Relaxed surfaces of ThRu3 (Cmcm)

Miller indices refer to the conventional cell with roughly a = 3.8 Å, b = 37.1 Å, c = 3.9 Å. A slab's termination, or an adsorbate's site, needn't be the most stable one. Unless it was free, the lattice is the bulk crystal's, which may come from another functional.

A (010) slab (12 Ru and 4 Th atoms), relaxed in r2SCAN with the first 6 atoms held:
16
Lattice="3.8898 0 0 0 3.9105 0 0 0 31.9411" pbc="T T F"
Ru 1.945 0.978 13.896
Ru 0 2.933 13.894
Ru 0 0.978 15.536
Ru 1.945 2.933 15.555
Th 1.945 0.978 17.909
Ru 0 2.933 17.878
Th 1.945 2.933 7.587
Ru 0 0.978 8.108
Ru 1.945 0.978 10.173
Ru 0 2.933 10.18
Ru 0 0.978 11.834
Ru 1.945 2.933 11.827
Ru 0 0.978 20.342
Th 1.945 2.933 20.948
Th 0 0.978 23.553
Ru 1.945 2.933 23.821

A (171) slab (60 Ru and 20 Th atoms), relaxed in r2SCAN:
80
Lattice="5.5157 0 0 -1.4301 21.1357 0 0 0 27.1416" pbc="T T F"
Th 1.894 8.496 7.781
Ru 4.86 8.783 8.047
Ru 3.38 11.369 7.961
Th 0.308 11.855 8
Ru 0.58 5.945 8.404
Ru 3.425 5.963 8.411
Ru 2.002 3.824 8.819
Ru 4.774 3.797 8.823
Th 1.558 17.812 8.96
Ru 3.415 1.437 9.091
Ru 0.603 1.454 9.094
Th 3.153 14.349 9.175
Ru 0.559 20.434 9.317
Ru 0.578 14.805 9.432
Ru 3.37 20.402 9.365
Ru 4.228 17.773 9.483
Ru 0.686 10.182 10.266
Th 4.76 7.393 10.42
Ru 2.017 7.396 10.458
Th 3.341 10.661 10.487
Ru 0.629 4.68 10.718
Ru 3.397 4.675 10.709
Ru 2.03 2.515 11.066
Ru 4.773 2.526 11.097
Ru 0.673 0.111 11.319
Ru 3.406 0.102 11.296
Ru 2.149 16.57 11.443
Th 0.608 13.015 11.591
Ru 3.343 19.091 11.618
Th -0.616 16.352 11.724
Ru 0.641 19.092 11.651
Ru 3.389 13.539 11.892
Ru 3.441 8.9 12.818
Ru 4.793 6.069 12.977
Th 0.662 9.408 12.977
Ru 0.656 3.381 13.126
Ru 3.413 3.366 13.132
Th 2.038 6.069 13.064
Ru 2.054 1.24 13.471
Ru 4.873 1.25 13.502
Ru -0.787 19.885 13.64
Ru 2.032 19.896 13.671
Ru 0.673 17.77 14.01
Ru 3.43 17.755 14.015
Th 2.048 15.067 14.077
Th 3.424 11.727 14.165
Ru -0.707 15.066 14.165
Ru 0.645 12.236 14.324
Ru 0.696 7.597 15.249
Th 4.702 4.784 15.417
Ru 0.743 2.045 15.524
Ru 3.445 2.044 15.491
Th 3.477 8.121 15.551
Ru 1.936 4.565 15.699
Ru 0.68 21.033 15.845
Ru 3.413 21.025 15.823
Ru -0.687 18.609 16.045
Ru 2.055 18.621 16.075
Ru 0.688 16.461 16.433
Ru 3.457 16.456 16.423
Th 0.745 10.475 16.655
Th -0.674 13.743 16.721
Ru 2.069 13.74 16.684
Ru 3.4 10.954 16.875
Ru -0.142 3.362 17.658
Ru 3.507 6.33 17.709
Ru 0.715 0.734 17.776
Ru 3.526 0.702 17.824
Th 0.932 6.787 17.966
Ru 3.483 19.681 18.048
Ru 0.67 19.699 18.05
Th 2.528 3.324 18.181
Ru -0.688 17.339 18.319
Ru 2.083 17.312 18.322
Ru 0.661 15.173 18.731
Ru 3.506 15.191 18.738
Th 3.778 9.281 19.141
Ru -0.775 12.353 19.095
Ru 0.706 9.766 19.181
Th 2.191 12.64 19.361

A (021) slab (36 Ru and 12 Th atoms), relaxed in r2SCAN:
48
Lattice="3.8898 0 0 -1.9449 19.2053 0 0 0 26.9763" pbc="T T F"
Ru 0 11.036 7.898
Ru 0 1.736 8.281
Th 1.945 9.401 8.264
Ru 0 19.15 8.811
Th 0 4.227 9.206
Ru 1.945 17.333 9.177
Ru 1.945 6.977 9.346
Th 1.945 13.449 9.286
Ru 0 15.598 9.371
Ru 1.945 2.065 10.138
Ru 0 0.441 10.424
Ru 0 11.186 10.396
Ru 0 17.622 10.942
Th 0 7.592 11.014
Ru 1.945 4.719 11.232
Ru 1.945 15.945 11.238
Ru 0 13.678 11.406
Ru 0 2.532 11.933
Th 1.945 10.696 12.148
Ru 1.945 0.793 12.382
Ru 1.945 17.992 12.854
Ru 0 16.305 13.135
Ru 1.945 7.481 13.211
Th 0 5.112 13.435
Th 1.945 14.094 13.541
Ru 1.945 2.9 13.841
Ru 0 11.724 13.765
Ru 0 1.213 14.123
Ru 0 18.413 14.594
Th 0 8.51 14.828
Ru 1.945 16.674 15.043
Ru 1.945 5.528 15.57
Ru 0 3.261 15.738
Ru 0 14.486 15.745
Ru 1.945 1.583 16.034
Th 1.945 11.613 15.963
Ru 1.945 8.019 16.58
Ru 1.945 18.764 16.552
Ru 0 17.14 16.838
Ru 1.945 3.607 17.605
Ru 0 12.229 17.63
Th 0 5.756 17.69
Ru 0 1.872 17.799
Th 1.945 14.978 17.771
Ru 1.945 0.055 18.166
Th 0 9.804 18.712
Ru 1.945 17.469 18.695
Ru 1.945 8.169 19.078

A (171) slab (60 Ru and 20 Th atoms), relaxed in r2SCAN with the first 32 atoms held:
80
Lattice="5.5157 0 0 -1.4301 21.1357 0 0 0 27.6065" pbc="T T F"
Ru 0.679 7.645 11.723
Ru 2.065 4.779 11.802
Th 4.823 4.807 11.816
Ru 0.693 2.083 11.967
Ru 3.451 2.066 11.959
Th 3.436 8.133 11.973
Ru 0.649 21.113 12.436
Ru 3.407 21.112 12.436
Ru -0.722 18.641 12.717
Ru 2.036 18.64 12.717
Th 0.679 10.484 13.18
Ru 3.422 16.534 13.186
Ru 0.664 16.55 13.194
Th -0.708 13.81 13.337
Ru 3.436 10.972 13.43
Ru 2.05 13.837 13.351
Ru 3.451 6.385 14.176
Th 2.079 3.548 14.269
Ru 4.837 3.52 14.255
Ru 0.708 0.807 14.412
Ru 3.466 0.823 14.421
Th 0.693 6.873 14.426
Ru 0.664 19.852 14.889
Ru 3.422 19.853 14.89
Ru -0.708 17.381 15.17
Ru 2.05 17.382 15.171
Th 3.451 9.225 15.634
Ru 0.679 15.275 15.639
Ru 3.436 15.291 15.648
Ru -0.693 12.578 15.805
Th 2.065 12.55 15.791
Ru 0.693 9.713 15.884
Th 4.263 16.568 8.017
Ru 0.723 0.046 8.114
Ru 3.392 0.065 8.136
Th 0.39 13.438 8.35
Ru 0.645 19.041 8.404
Ru 3.375 19.116 8.357
Ru 3.443 14.045 8.504
Ru 1.387 16.324 8.608
Th 2.024 5.925 9.181
Ru 3.446 8.811 9.436
Ru 4.887 6.153 9.49
Th 0.449 9.249 9.525
Ru 0.621 3.384 9.687
Ru 3.502 3.387 9.686
Ru 2.051 1.229 9.987
Ru 4.837 1.184 9.996
Ru -0.734 19.905 10.333
Ru 2.015 19.902 10.347
Th 3.318 11.688 10.558
Ru -0.568 15.296 10.668
Ru 0.619 17.779 10.734
Ru 3.41 17.792 10.747
Ru 0.588 12.223 10.83
Th 2.185 15.065 10.937
Th 4.702 2.292 16.669
Ru 0.783 5.134 16.776
Ru 1.939 2.061 16.938
Ru -0.677 20.714 16.872
Ru 2.047 20.701 16.86
Th 3.57 5.67 17.048
Ru 0.676 18.588 17.273
Ru 3.442 18.592 17.259
Ru -0.68 16.128 17.619
Ru 2.051 16.174 17.611
Ru 0.75 13.973 17.919
Ru 3.385 13.971 17.92
Th 0.923 8.109 18.082
Ru 2 11.204 18.116
Ru 3.441 8.546 18.171
Th -0.652 11.432 18.426
Ru -0.016 1.033 18.999
Ru 3.444 3.312 19.103
Ru 2.082 19.377 19.249
Ru -0.703 19.452 19.203
Th 0.982 3.919 19.256
Ru 0.649 17.312 19.493
Ru 3.495 17.292 19.471
Th 2.625 0.79 19.59

A (151) slab (48 Ru and 16 Th atoms), relaxed in r2SCAN with the first 26 atoms held:
64
Lattice="5.5157 0 0 1.3424 20.0272 0 0 0 25.6171" pbc="T T F"
Th 2.05 5.928 10.839
Ru 4.808 5.898 10.829
Th 2.036 15.049 11.246
Ru 0.679 3.225 11.317
Ru 3.436 3.242 11.323
Ru 4.793 15.078 11.257
Th 3.422 11.729 11.498
Ru 6.18 12.244 11.687
Ru 2.065 1.209 12.046
Ru 4.823 1.21 12.047
Ru 2.036 18.817 12.628
Ru 4.793 18.818 12.629
Ru 0.679 7.783 12.988
Th 3.436 8.298 13.177
Ru 2.065 4.949 13.418
Th 4.823 4.978 13.429
Ru 3.422 16.785 13.352
Ru 6.18 16.802 13.358
Ru 2.05 14.129 13.846
Th 4.808 14.099 13.836
Ru 0.693 2.293 13.913
Ru 3.451 2.276 13.906
Th 6.194 10.78 14.087
Ru 3.436 11.294 14.276
Ru 2.079 0.26 14.636
Ru 4.837 0.259 14.636
Ru 0.689 9.666 8.012
Th 3.205 10.106 8.043
Th 4.735 6.7 8.067
Ru 3.464 18.467 8.336
Ru 2.069 7.019 8.37
Th 4.433 16.017 8.416
Ru 6.181 18.615 8.383
Ru 1.719 16.337 8.795
Ru 3.391 4.234 8.93
Ru 0.74 4.258 8.935
Th 6.043 12.632 8.897
Ru 3.442 13.176 9.185
Ru 2.059 2.101 9.567
Ru 4.808 2.124 9.555
Ru 2.045 19.832 10.125
Ru 4.752 19.812 10.126
Ru 3.489 8.655 10.385
Th 0.63 9.2 10.569
Ru 3.411 17.723 10.784
Ru 6.149 17.741 10.774
Ru 2.087 17.848 15.237
Ru 4.767 17.89 15.247
Ru 3.426 6.829 15.5
Th 0.837 7.379 15.784
Ru 4.991 3.786 15.924
Ru 3.452 15.791 15.976
Ru 6.184 15.782 15.968
Th 2.27 3.971 16.191
Ru 4.76 13.027 16.296
Ru 0.674 1.373 16.427
Ru 3.509 1.38 16.447
Th 3.65 9.902 16.633
Th 2.029 13.289 16.614
Ru 6.177 10.353 16.656
Ru 3.441 19.246 17.007
Ru 6.187 19.242 16.996
Ru 2.07 17.157 17.617
Ru 4.816 17.164 17.654

A (010) slab (12 Ru and 4 Th atoms), relaxed in r2SCAN:
16
Lattice="3.8898 0 0 0 3.9105 0 0 0 31.7794" pbc="T T F"
Th 0 0.978 7.844
Ru 1.945 2.933 8.438
Ru 1.945 0.978 10.838
Th 0 2.933 10.86
Ru 0 0.978 13.196
Ru 1.945 2.933 13.211
Ru 1.945 0.978 14.856
Ru 0 2.933 14.852
Ru 0 0.978 16.927
Ru 1.945 2.933 16.923
Ru 1.945 0.978 18.569
Ru 0 2.933 18.583
Th 0 0.978 20.919
Ru 1.945 2.933 20.941
Ru 1.945 0.978 23.341
Th 0 2.933 23.935

A (151) slab (48 Ru and 16 Th atoms), relaxed in r2SCAN with the first 28 atoms held:
64
Lattice="5.5157 0 0 1.3424 20.0272 0 0 0 25.3955" pbc="T T F"
Ru 0.679 7.783 10.759
Th 3.436 8.298 10.948
Ru 3.422 16.785 11.123
Ru 6.18 16.802 11.129
Ru 2.065 4.949 11.189
Th 4.823 4.978 11.2
Ru 2.05 14.129 11.617
Th 4.808 14.099 11.607
Ru 0.693 2.293 11.684
Ru 3.451 2.276 11.677
Th 6.194 10.78 11.858
Ru 3.436 11.294 12.047
Ru 2.079 0.26 12.407
Ru 4.837 0.259 12.407
Ru 2.05 17.869 12.989
Ru 4.808 17.868 12.988
Ru 3.451 6.834 13.349
Th 0.693 7.348 13.537
Ru 6.194 15.836 13.712
Ru 3.436 15.853 13.718
Th 2.079 4.029 13.789
Ru 4.837 4 13.778
Th 2.065 13.15 14.196
Ru 4.823 13.179 14.207
Ru 0.708 1.326 14.267
Ru 3.466 1.343 14.273
Th 3.451 9.83 14.447
Ru 0.693 10.345 14.636
Ru 2.023 19.838 8.115
Ru 4.758 19.84 8.132
Th 2.012 5.819 8.449
Ru 3.422 8.755 8.386
Th 5.961 9.202 8.399
Ru 3.417 17.762 8.649
Ru 6.153 17.766 8.637
Ru 4.833 6.08 8.747
Th 1.772 15.094 8.835
Ru 4.604 15.308 9.135
Ru 0.637 3.342 9.264
Ru 3.493 3.342 9.269
Th 3.266 11.704 9.254
Ru 6.186 12.248 9.535
Ru 2.053 1.236 9.786
Ru 4.833 1.205 9.804
Ru 2.041 18.822 10.471
Ru 4.781 18.838 10.49
Ru 3.449 19.317 14.906
Ru 6.188 19.334 14.925
Ru 2.054 16.924 15.591
Ru 4.834 16.892 15.61
Ru 0.702 5.881 15.861
Th 3.621 6.425 16.142
Ru 3.395 14.786 16.127
Ru 6.25 14.786 16.131
Ru 2.283 2.821 16.26
Th 5.116 3.034 16.56
Ru 2.054 12.049 16.648
Ru 3.47 0.366 16.746
Ru 0.734 0.363 16.758
Th 4.876 12.309 16.947
Th 0.926 8.927 16.996
Ru 3.465 9.373 17.009
Ru 3.472 18.316 17.263
Ru 6.207 18.317 17.281

A (111) slab (72 Ru and 24 Th atoms), relaxed in r2SCAN:
96
Lattice="5.5157 0 0 1.3716 18.8535 0 0 0 31.4859" pbc="T T F"
Th 4.359 14.072 7.685
Ru 1.375 13.877 8.182
Ru 0.651 2.536 8.394
Ru 4.834 18.041 8.389
Ru 2.04 18.152 8.418
Ru 3.364 2.902 8.699
Ru 0.67 8.004 8.766
Th 3.227 7.976 8.792
Th 6.02 10.966 8.872
Ru 3.431 11.513 9.044
Th 0.57 4.965 9.063
Ru 3.386 16.169 9.344
Ru 6.176 16.16 9.359
Ru 2.136 0.904 9.805
Ru 4.711 0.898 9.808
Ru 3.438 5.01 9.833
Ru 4.895 13.767 10.401
Th 2.148 13.703 10.734
Ru 2.019 17.696 10.907
Ru 4.788 17.673 10.88
Ru 0.68 2.559 11.136
Ru 3.51 2.675 11.193
Th 0.64 7.982 11.409
Ru 3.48 7.441 11.483
Th 3.435 10.595 11.648
Ru 6.2 11.206 11.77
Ru 4.91 4.893 12.191
Ru 3.443 15.951 12.176
Ru 6.18 15.958 12.159
Ru 2.103 0.888 12.437
Ru 4.827 0.849 12.471
Th 2.079 4.874 12.538
Th 4.814 13.522 13.312
Ru 2.06 13.542 13.475
Ru 2.054 17.549 13.624
Ru 4.837 17.542 13.634
Ru 0.716 2.439 13.873
Ru 3.445 2.456 13.921
Ru 0.705 7.256 14.172
Th 3.42 7.832 14.241
Th 6.22 10.44 14.459
Ru 3.449 10.984 14.533
Ru 3.452 15.795 14.871
Ru 6.217 15.772 14.868
Ru 2.093 0.68 15.141
Ru 4.863 0.684 15.138
Th 4.869 4.735 15.207
Ru 2.118 4.678 15.329
Ru 4.828 13.368 16.157
Th 2.076 13.312 16.279
Ru 2.082 17.363 16.348
Ru 4.853 17.367 16.345
Ru 0.729 2.275 16.618
Ru 3.494 2.252 16.615
Ru 3.497 7.062 16.953
Th 0.726 7.607 17.027
Th 3.526 10.215 17.245
Ru 6.241 10.79 17.314
Ru 3.501 15.591 17.565
Ru 6.23 15.607 17.613
Ru 2.109 0.505 17.852
Ru 4.891 0.498 17.862
Ru 4.886 4.505 18.011
Th 2.132 4.524 18.174
Th 4.866 13.173 18.948
Ru 2.119 17.198 19.015
Ru 4.843 17.158 19.049
Ru 0.766 2.089 19.327
Ru 3.503 2.096 19.31
Ru 2.036 13.154 19.295
Ru 0.746 6.84 19.715
Th 3.511 7.451 19.838
Ru 3.465 10.606 20.003
Th 0.79 10.065 20.077
Ru 3.435 15.372 20.293
Ru 6.266 15.488 20.35
Ru 2.157 0.373 20.605
Ru 4.927 0.35 20.579
Th 4.798 4.344 20.752
Ru 2.05 4.28 21.085
Ru 3.508 13.037 21.653
Ru 2.235 17.148 21.678
Ru 4.809 17.142 21.681
Ru 0.77 1.887 22.127
Ru 3.56 1.878 22.142
Ru 3.514 6.534 22.442
Th 6.375 13.082 22.423
Th 0.926 7.081 22.614
Ru 0.76 10.042 22.72
Th 3.719 10.07 22.694
Ru 3.582 15.144 22.787
Ru 2.111 0.006 23.097
Ru 6.294 15.511 23.092
Ru 6.278 18.749 23.068
Ru 5.571 4.169 23.304
Th 2.587 3.974 23.801

A (131) slab (48 Ru and 16 Th atoms), relaxed in r2SCAN with the first 28 atoms held:
64
Lattice="5.5157 0 0 -1.4008 19.2527 0 0 0 26.2049" pbc="T T F"
Ru 2.079 0.567 11.305
Ru 4.837 0.566 11.305
Th 2.065 13.58 11.344
Ru 3.451 7.208 11.354
Ru -0.693 13.611 11.351
Th 0.693 7.743 11.472
Th 3.451 10.325 12.04
Th 2.079 4.487 12.167
Ru 4.837 4.457 12.161
Ru 0.693 10.86 12.158
Ru -0.693 17.501 12.207
Ru 2.065 17.5 12.207
Ru 0.708 1.873 13.004
Ru 3.466 1.891 13.008
Ru 0.693 15.602 13.201
Ru 3.451 15.584 13.197
Ru 0.708 6.615 14.047
Th -0.679 12.988 14.037
Ru 2.079 13.018 14.044
Ru 0.693 19.226 13.998
Ru 3.451 19.227 13.998
Th 3.466 7.15 14.165
Th 0.708 9.732 14.733
Ru 2.094 3.864 14.854
Th 4.852 3.895 14.861
Ru 3.466 10.267 14.851
Ru -0.679 16.908 14.9
Ru 2.079 16.909 14.9
Ru 3.509 16.54 8.025
Ru 0.677 16.674 8.056
Th 4.365 14.131 8.348
Ru 1.655 14.437 8.743
Ru 2.057 0.909 8.774
Ru 4.823 0.925 8.809
Th 3.219 8.276 8.826
Ru 0.711 7.817 8.871
Th 4.81 4.918 9.32
Th 0.537 10.912 9.33
Ru 3.449 11.484 9.523
Ru 2.098 5.2 9.59
Ru -0.715 18.134 9.631
Ru 2.044 18.174 9.614
Ru 0.707 2.493 10.264
Ru 3.44 2.477 10.253
Ru 0.649 16.128 10.533
Ru 3.444 16.122 10.555
Ru 3.473 1.353 15.65
Ru 0.751 1.347 15.672
Ru 0.694 14.982 15.941
Ru 3.476 14.998 15.952
Ru -0.697 12.275 16.615
Ru 0.715 18.594 16.574
Ru 3.471 18.554 16.591
Ru 3.467 5.991 16.682
Th 0.864 6.563 16.875
Th 2.106 12.557 16.885
Ru 0.69 9.658 17.333
Th 3.698 9.199 17.379
Ru -0.656 16.566 17.43
Ru 2.094 16.55 17.396
Ru 5.262 3.038 17.462
Th 2.551 3.344 17.857
Ru 0.724 0.801 18.149
Ru 3.407 0.935 18.18

A (261) slab (84 Ru and 28 Th atoms), relaxed in r2SCAN:
112
Lattice="8.7349 0 0 2.5983 19.5153 0 0 0 27.2338" pbc="T T F"
Th 7.309 12.078 7.932
Th 9.125 8.637 7.983
Ru 7.9 17.786 8.274
Ru 3.555 0.293 8.437
Ru 1.541 1.734 8.395
Ru 5.342 14.084 8.438
Ru 9.078 6.162 8.575
Th 3.43 12.531 8.708
Ru 2.742 9.493 8.782
Ru 3.558 16.075 8.799
Ru 9.722 11.763 9.037
Ru 10.449 17.963 9.036
Th 4.411 2.855 9.055
Ru 6.166 0.453 9.202
Ru 7.996 14.296 9.229
Th 2.814 6.38 9.385
Th 5.286 9.144 9.493
Ru 6.117 16.308 9.521
Ru 4.432 18.278 9.776
Ru 8.749 0.647 9.883
Ru 10.452 14.57 9.891
Ru 7.029 2.964 10.067
Ru 7.731 9.824 10.102
Ru 5.118 5.855 10.216
Ru 5.922 12.263 10.317
Ru 8.783 16.541 10.336
Th 0.882 3.525 10.548
Ru 7.005 18.628 10.481
Ru 2.716 1.017 10.762
Ru 4.356 14.796 10.756
Th 7.939 6.79 10.894
Ru 2.632 16.658 11.101
Th 1.847 9.654 11.258
Ru 9.584 18.878 11.325
Th 8.637 12.655 11.44
Ru 3.432 3.732 11.527
Ru 5.247 1.277 11.558
Ru 6.989 15.111 11.58
Ru 4.367 10.346 11.843
Ru 5.211 16.925 11.907
Ru 2.744 12.872 12.046
Ru 1.772 6.441 12.09
Ru 3.495 19.174 12.106
Ru 7.889 1.538 12.326
Ru 9.609 15.317 12.443
Th 6.097 4.069 12.518
Th 4.368 7.175 12.665
Ru 7.874 17.205 12.759
Th 6.943 9.937 12.868
Th 5.254 13.135 13.03
Ru 6.116 19.422 12.975
Ru 1.734 1.811 13.142
Ru 8.777 4.263 13.283
Ru 3.506 15.56 13.276
Ru 10.485 17.461 13.527
Ru 7.005 6.916 13.572
Ru 6.119 0.19 13.706
Ru 9.599 10.735 13.661
Ru 4.363 2.091 13.957
Ru 7.826 13.387 13.951
Ru 6.134 15.839 14.092
Th 2.614 4.515 14.204
Ru 4.352 17.744 14.259
Th 9.661 7.714 14.366
Ru 8.73 0.446 14.475
Th 3.5 10.476 14.569
Th 10.506 13.581 14.715
Ru 6.994 2.333 14.791
Ru 8.715 16.113 14.908
Ru 6.097 11.21 15.144
Ru 6.972 17.992 15.128
Ru 5.125 4.779 15.188
Ru 2.657 0.726 15.327
Ru 3.502 7.305 15.391
Ru 0.879 2.539 15.654
Ru 4.437 13.919 15.707
Ru 2.621 16.373 15.676
Th 7.967 4.995 15.794
Ru 9.618 18.288 15.908
Th 6.022 7.996 15.976
Ru 5.236 0.992 16.133
Th 8.665 10.861 16.34
Ru 3.512 2.854 16.477
Ru 5.153 16.633 16.471
Th 6.987 14.125 16.686
Ru 3.462 18.538 16.753
Ru 7.821 1.11 16.898
Ru 1.947 5.387 16.917
Ru 2.751 11.796 17.018
Ru 8.873 7.827 17.132
Ru 9.575 14.687 17.167
Ru 6.151 3.081 17.343
Ru 7.855 17.004 17.351
Ru 6.035 18.888 17.458
Ru 1.752 1.342 17.713
Th 2.582 8.506 17.74
Th 5.055 11.271 17.849
Ru 8.608 3.354 18.005
Ru 10.438 17.197 18.031
Ru 6.881 5.888 18.196
Th 3.458 14.796 18.179
Ru 8.753 19.203 18.198
Ru 4.311 1.576 18.435
Th 4.439 5.12 18.526
Ru 5.127 8.157 18.452
Ru 7.526 11.488 18.659
Ru 2.527 3.566 18.796
Ru 6.328 15.917 18.839
Ru 4.314 17.358 18.797
Ru 11.302 19.38 18.959
Th 9.294 5.573 19.301
Th 7.478 9.014 19.251

A (152) slab (84 Ru and 28 Th atoms), relaxed in r2SCAN:
112
Lattice="8.7072 0 0 -0.0185 19.3035 0 0 0 27.5269" pbc="T T F"
Th 6.492 5.921 8.244
Ru 1.374 15.984 8.161
Ru 3.235 17.587 8.241
Ru 0.457 1.804 8.407
Ru 8.665 8.502 8.415
Th 8.349 11.056 8.486
Th 3.59 14.723 8.589
Th 2.483 8.839 8.665
Ru 7.458 19.161 8.777
Ru 4.955 3.729 8.856
Ru 5.558 17.251 9.049
Ru 0.237 5.791 9.136
Ru 2.991 1.625 9.21
Th 2.906 5.175 9.185
Ru 7.468 3.31 9.424
Ru 4.702 8.043 9.452
Ru 2.264 11.856 9.538
Ru 1.321 18.97 9.514
Ru 8.237 16.987 9.694
Ru 5.644 1.404 9.923
Ru 5.948 14.747 9.866
Th 4.718 11.362 10.096
Ru 1.28 3.207 10.353
Ru 3.911 18.746 10.354
Th 0.351 14.274 10.499
Ru 2.23 16.784 10.549
Ru 8.301 1.258 10.735
Th 7.224 8.458 10.702
Ru 7.284 11.656 10.844
Ru 5.328 5.477 10.896
Ru 1.221 7.635 10.937
Ru 6.538 18.448 11.059
Ru 3.917 2.98 11.17
Ru 3.233 14.174 11.334
Ru 4.76 16.539 11.376
Ru 2.149 1.121 11.55
Th 8.087 5.148 11.673
Th 1.312 10.814 11.758
Ru 0.416 18.141 11.838
Ru 6.516 2.688 11.944
Th 3.786 7.893 12.105
Ru 7.401 16.285 12.19
Ru 2.31 5.037 12.262
Ru 4.812 0.906 12.398
Th 5.658 13.768 12.592
Ru 3.055 17.966 12.736
Ru 0.422 2.503 12.864
Ru 4.015 11.144 12.926
Ru 1.316 16.035 12.969
Ru 6.482 7.371 13.129
Ru 8.289 13.595 13.189
Ru 7.381 0.628 13.261
Ru 5.667 17.709 13.481
Th 4.747 4.693 13.561
Ru 3.055 2.253 13.663
Th 6.455 10.434 13.664
Th 0.514 7.684 13.863
Ru 3.915 15.865 13.864
Ru 1.303 0.409 14.046
Th 2.223 13.425 13.966
Ru 7.387 4.523 14.338
Ru 8.296 17.49 14.266
Ru 0.488 10.747 14.398
Ru 5.653 2.082 14.558
Ru 2.955 6.973 14.601
Ru 6.547 15.614 14.663
Ru 3.915 0.152 14.791
Th 1.311 4.35 14.935
Ru 2.158 17.212 15.129
Ru 8.276 1.833 15.337
Ru 4.659 13.081 15.265
Th 3.183 10.225 15.422
Ru 0.453 15.43 15.583
Ru 6.535 19.281 15.689
Th 5.658 7.304 15.769
Th 7.59 12.97 15.854
Ru 4.821 16.997 15.977
Ru 2.209 1.579 16.151
Ru 3.737 3.943 16.193
Ru 3.052 15.138 16.357
Ru 0.413 18.973 16.468
Ru 5.749 10.483 16.59
Ru 1.641 12.641 16.631
Ru 8.393 6.461 16.682
Th 8.453 9.659 16.825
Ru 7.375 16.859 16.792
Ru 4.74 1.334 16.978
Th 6.619 3.844 17.028
Ru 5.69 14.911 17.174
Ru 3.04 18.675 17.173
Th 2.252 6.756 17.431
Ru 1.325 16.714 17.604
Ru 1.021 3.371 17.661
Ru 7.439 1.131 17.833
Ru 4.705 6.262 17.989
Ru 5.63 18.451 18.013
Ru 2.268 10.075 18.075
Ru 8.209 14.808 18.103
Th 4.063 12.943 18.342
Ru 3.978 16.492 18.317
Ru 6.732 12.327 18.391
Ru 1.412 0.867 18.478
Ru 2.014 14.389 18.671
Ru 8.2 18.26 18.749
Th 3.379 3.395 18.938
Th 4.487 9.278 18.862
Th 7.328 7.062 19.041
Ru 7.012 9.616 19.112
Ru 6.512 16.314 19.12
Ru 3.735 0.531 19.286
Th 0.477 12.197 19.283
Ru 5.595 2.134 19.366
